Relaxed structures: R-3c AlF3(0001) on R-3c TeO3(0001)

2 cells of AlF3(0001) on 2 of TeO3(0001), with [11-20] along [2-1-10]; the film is strained by +1.8% and +1.8% in the plane and −1.1% along its normal. The learned potential PET-MAD placed the film on the substrate, for up to three pairs of terminations. DFT then relaxed up to 6 Å on each side of the interface, with the rest of the substrate held and the rest of the film rigid, and the same atoms of each slab alone.

The interface (18 Al, 54 F, 54 O and 18 Te atoms), relaxed in r2SCAN+rVV10:
144
Lattice="2.4415 4.2288 0 -7.3246 4.2288 0 0 0 53.76" pbc="T T F"
O -3 1.966 7.279
O 0.352 1.129 7.65
O 1.716 4.545 7.847
Te -2.31 1.37 8.829
Te -5.026 5.646 8.813
O -0.688 4.101 9.684
O -5.611 4.107 9.759
O -3.314 5.719 9.838
O -3.275 2.679 9.899
O 1.573 2.761 9.944
O -0.813 1.506 10.013
Te -2.426 6.992 10.993
Te 0.011 2.85 11.088
O 0.746 1.42 12.126
O -1.587 2.915 12.107
O -4.025 4.127 12.073
O 0.855 4.203 12.111
O -1.706 5.593 12.086
O -4.025 7.141 12.079
Te -7.307 4.229 13.23
Te -2.459 4.228 13.228
O -0.877 1.299 14.315
O -3.128 2.819 14.315
O -5.761 4.339 14.315
O -0.878 4.339 14.315
O -3.319 5.528 14.315
O -5.57 7.048 14.315
Te -2.442 1.41 15.402
Te -4.883 5.638 15.402
O 0.877 1.52 16.488
O -1.564 2.709 16.488
O -4.197 4.229 16.488
O 0.686 4.229 16.488
O -1.564 5.749 16.488
O -4.005 6.938 16.488
Te -4.883 2.819 17.575
Te 0 2.819 17.575
O -0.687 1.41 18.662
O -3.319 2.929 18.662
O 1.564 2.929 18.662
O -5.761 4.119 18.662
O -0.878 4.119 18.662
O -3.128 5.638 18.662
Te 0 0 19.749
Te -2.442 4.229 19.749
O -1.755 2.819 20.835
O -4.005 4.339 20.835
O 0.878 4.339 20.835
O -6.447 5.528 20.835
O -1.564 5.528 20.835
O -4.197 7.048 20.835
Te -2.431 1.417 21.928
Te -4.894 5.63 21.938
O -0.875 1.529 23.049
O -3.301 2.713 23.028
O 1.551 2.725 23.025
O -5.579 4.204 23.019
O -0.694 4.251 23.034
O -3.311 5.717 23.007
Te -0.012 2.861 24.136
Te -2.431 6.999 24.108
O 0.722 1.478 25.234
O -4.072 4.109 25.179
O -1.766 5.585 25.21
O -4.04 7.104 25.159
O -1.519 2.963 25.289
O 0.918 4.143 25.28
Te -7.204 4.23 26.243
Te -2.574 4.227 26.356
F -0.95 1.177 27.42
O -3.01 2.806 27.415
O -5.851 4.391 27.425
F -0.885 4.467 27.423
O -3.372 5.497 27.401
F -5.519 7.056 27.386
Al -2.483 1.498 28.506
Al -4.844 5.546 28.462
F -1.428 2.525 29.514
F 0.463 4.275 29.49
F -6.31 5.98 29.48
F -3.93 6.713 29.534
F -4.426 4.196 29.552
F -1.466 5.906 29.554
Al 0.026 2.839 30.527
Al -2.472 7.023 30.553
F -0.42 1.42 31.558
F -3.448 3.117 31.579
F 1.452 3.159 31.557
F -5.884 3.904 31.58
F -0.993 3.913 31.565
F -2.91 5.618 31.58
Al 0.002 0.006 32.604
Al -2.444 4.215 32.601
F -1.989 2.813 33.631
F -3.887 4.537 33.634
F 0.996 4.537 33.634
F -6.333 5.325 33.633
F -1.45 5.325 33.633
F -4.431 7.042 33.631
Al -4.884 5.635 34.661
Al -0.001 5.635 34.661
F -0.994 1.716 35.691
F -3.438 2.502 35.69
F 1.444 2.502 35.69
F -5.332 4.227 35.69
F -0.449 4.227 35.69
F -3.436 5.945 35.691
Al 0 2.815 36.719
Al -2.442 7.044 36.719
F 0.452 1.403 37.746
F -1.445 3.127 37.748
F -3.891 3.915 37.748
F 0.992 3.915 37.748
F -1.989 5.632 37.746
F -3.887 7.356 37.748
Al -2.442 4.226 38.776
Al -4.884 8.454 38.776
F -0.997 1.093 39.805
F -2.891 2.817 39.805
F -5.877 4.536 39.806
F -0.994 4.536 39.806
F -3.438 5.322 39.805
F -5.332 7.046 39.805
Al -2.448 1.413 40.848
Al -4.882 5.631 40.821
F -6.322 5.938 41.842
F -3.892 6.717 41.849
F -1.43 2.493 41.877
F -4.406 4.234 41.868
F 0.449 4.233 41.883
F -1.441 5.991 41.923
Al 0.048 2.797 42.887
Al -4.955 2.881 42.919
F -0.398 1.454 43.946
F 1.469 3.069 43.947
F -5.962 3.947 43.867
F -1.002 3.89 43.915
F -3.513 3.128 44.05
F -2.923 5.681 44.003
Al -2.422 4.231 44.809
Al 2.179 4.287 45.055
F 0.722 4.713 45.782
F -6.513 3.997 46.281
F -2.417 4.289 46.421

The strained slab of R-3c AlF3(0001) alone (18 Al and 54 F atoms), relaxed in r2SCAN+rVV10:
72
Lattice="2.4415 4.2288 0 -7.3246 4.2288 0 0 0 33.6" pbc="T T F"
F -4.909 5.65 7.102
F -0.816 5.945 7.284
F -0.726 0.985 7.771
Al -2.194 1.365 8.487
Al -4.914 5.623 8.709
F -4.42 4.165 9.493
F -3.817 6.713 9.482
F 0.998 1.741 9.616
F -1.497 2.572 9.616
F 0.387 4.17 9.566
F -1.371 5.898 9.677
Al -0.053 2.841 10.636
Al -2.374 6.976 10.599
F -0.449 1.403 11.643
F 1.425 3.142 11.65
F -5.89 3.874 11.589
F -3.447 3.157 11.673
F -1 3.919 11.697
F -2.923 5.632 11.659
Al -2.447 4.233 12.699
Al -4.878 8.449 12.672
F -1.99 2.816 13.717
F -3.888 4.54 13.72
F 0.995 4.54 13.72
F -6.334 5.327 13.719
F -1.451 5.327 13.719
F -4.432 7.044 13.717
Al -4.885 5.638 14.747
Al -0.002 5.638 14.747
F -0.995 1.719 15.777
F -3.44 2.505 15.776
F 1.443 2.505 15.776
F -5.333 4.229 15.776
F -0.451 4.229 15.776
F -3.437 5.948 15.777
Al -0.001 2.818 16.805
Al -2.443 7.046 16.805
F 0.451 1.406 17.832
F -1.446 3.13 17.834
F -3.892 3.918 17.834
F 0.991 3.918 17.834
F -1.99 5.635 17.832
F -3.888 7.359 17.834
Al -2.443 4.228 18.862
Al 2.44 4.228 18.862
F -0.998 1.095 19.891
F -2.892 2.82 19.891
F -5.878 4.538 19.892
F -0.995 4.538 19.892
F -3.44 5.324 19.891
F -5.333 7.049 19.891
Al -2.449 1.416 20.934
Al -4.883 5.633 20.907
F -6.323 5.94 21.928
F -3.893 6.72 21.935
F -1.431 2.496 21.963
F -4.407 4.236 21.954
F 0.448 4.236 21.969
F -1.442 5.994 22.009
Al 0.047 2.8 22.973
Al -4.956 2.883 23.005
F -0.399 1.457 24.032
F 1.468 3.072 24.033
F -5.963 3.949 23.953
F -1.003 3.893 24.001
F -3.514 3.131 24.136
F -2.924 5.684 24.089
Al -2.424 4.234 24.895
Al 2.177 4.29 25.141
F 0.721 4.716 25.868
F -6.514 3.999 26.367
F -2.418 4.292 26.507
